Relaxed structures from a DFT study of gaseous Mo(NtBu)Cl2; name: (tert-butylimido)dichloromolybdenum

They can include metastable forms and fragments. An ion may have rearranged or come apart. Learned potentials proposed many of the starting structures.

The neutral form of Mo(NtBu)Cl2 (4 C, 2 Cl, 9 H, 1 Mo and 1 N atoms, triplet), relaxed in ωB97X-D3(BJ):
17
pbc="F F F"
Mo -1.939 0.241 1.961
C 1.224 1.153 -0.115
C 0.253 -0.025 -0.26
C 0.968 -1.361 -0.024
C -0.447 -0.006 -1.624
N -0.762 0.107 0.77
H 1.691 1.148 0.881
H 2.016 1.083 -0.877
H 0.695 2.109 -0.248
H 0.257 -2.198 -0.092
H 1.437 -1.378 0.971
H 1.751 -1.504 -0.784
H -0.988 0.941 -1.768
H -1.169 -0.833 -1.698
H 0.295 -0.112 -2.431
Cl -4.059 -0.361 1.335
Cl -1.22 0.996 4.002

The cation of Mo(NtBu)Cl2 (4 C, 2 Cl, 9 H, 1 Mo and 1 N atoms, charge +1, doublet), relaxed in ωB97X-D3(BJ):
17
pbc="F F F"
Mo -1.856 -0.024 2.075
C 1.145 1.098 0.057
C 0.266 -0.131 -0.199
C 1.065 -1.439 -0.144
C -0.557 -0.006 -1.486
N -0.698 -0.189 0.907
H 1.685 1.01 1.011
H 1.885 1.174 -0.753
H 0.546 2.021 0.064
H 0.41 -2.312 -0.281
H 1.609 -1.534 0.807
H 1.8 -1.429 -0.962
H -1.161 0.914 -1.483
H -1.219 -0.874 -1.621
H 0.135 0.038 -2.34
Cl -3.793 -0.013 1.043
Cl -1.262 1.694 3.306

The anion of Mo(NtBu)Cl2 (4 C, 2 Cl, 9 H, 1 Mo and 1 N atoms, charge -1, doublet), relaxed in ωB97X-D3(BJ):
17
pbc="F F F"
Mo -1.941 0.233 1.981
C 1.267 1.109 -0.083
C 0.249 -0.029 -0.253
C 0.944 -1.391 -0.102
C -0.438 0.069 -1.623
N -0.751 0.091 0.772
H 1.734 1.05 0.912
H 2.056 1.057 -0.854
H 0.756 2.082 -0.159
H 0.205 -2.202 -0.195
H 1.406 -1.468 0.894
H 1.724 -1.526 -0.872
H -0.963 1.033 -1.709
H -1.185 -0.733 -1.727
H 0.296 -0.016 -2.444
Cl -4.013 -0.77 1.544
Cl -1.347 1.411 3.918
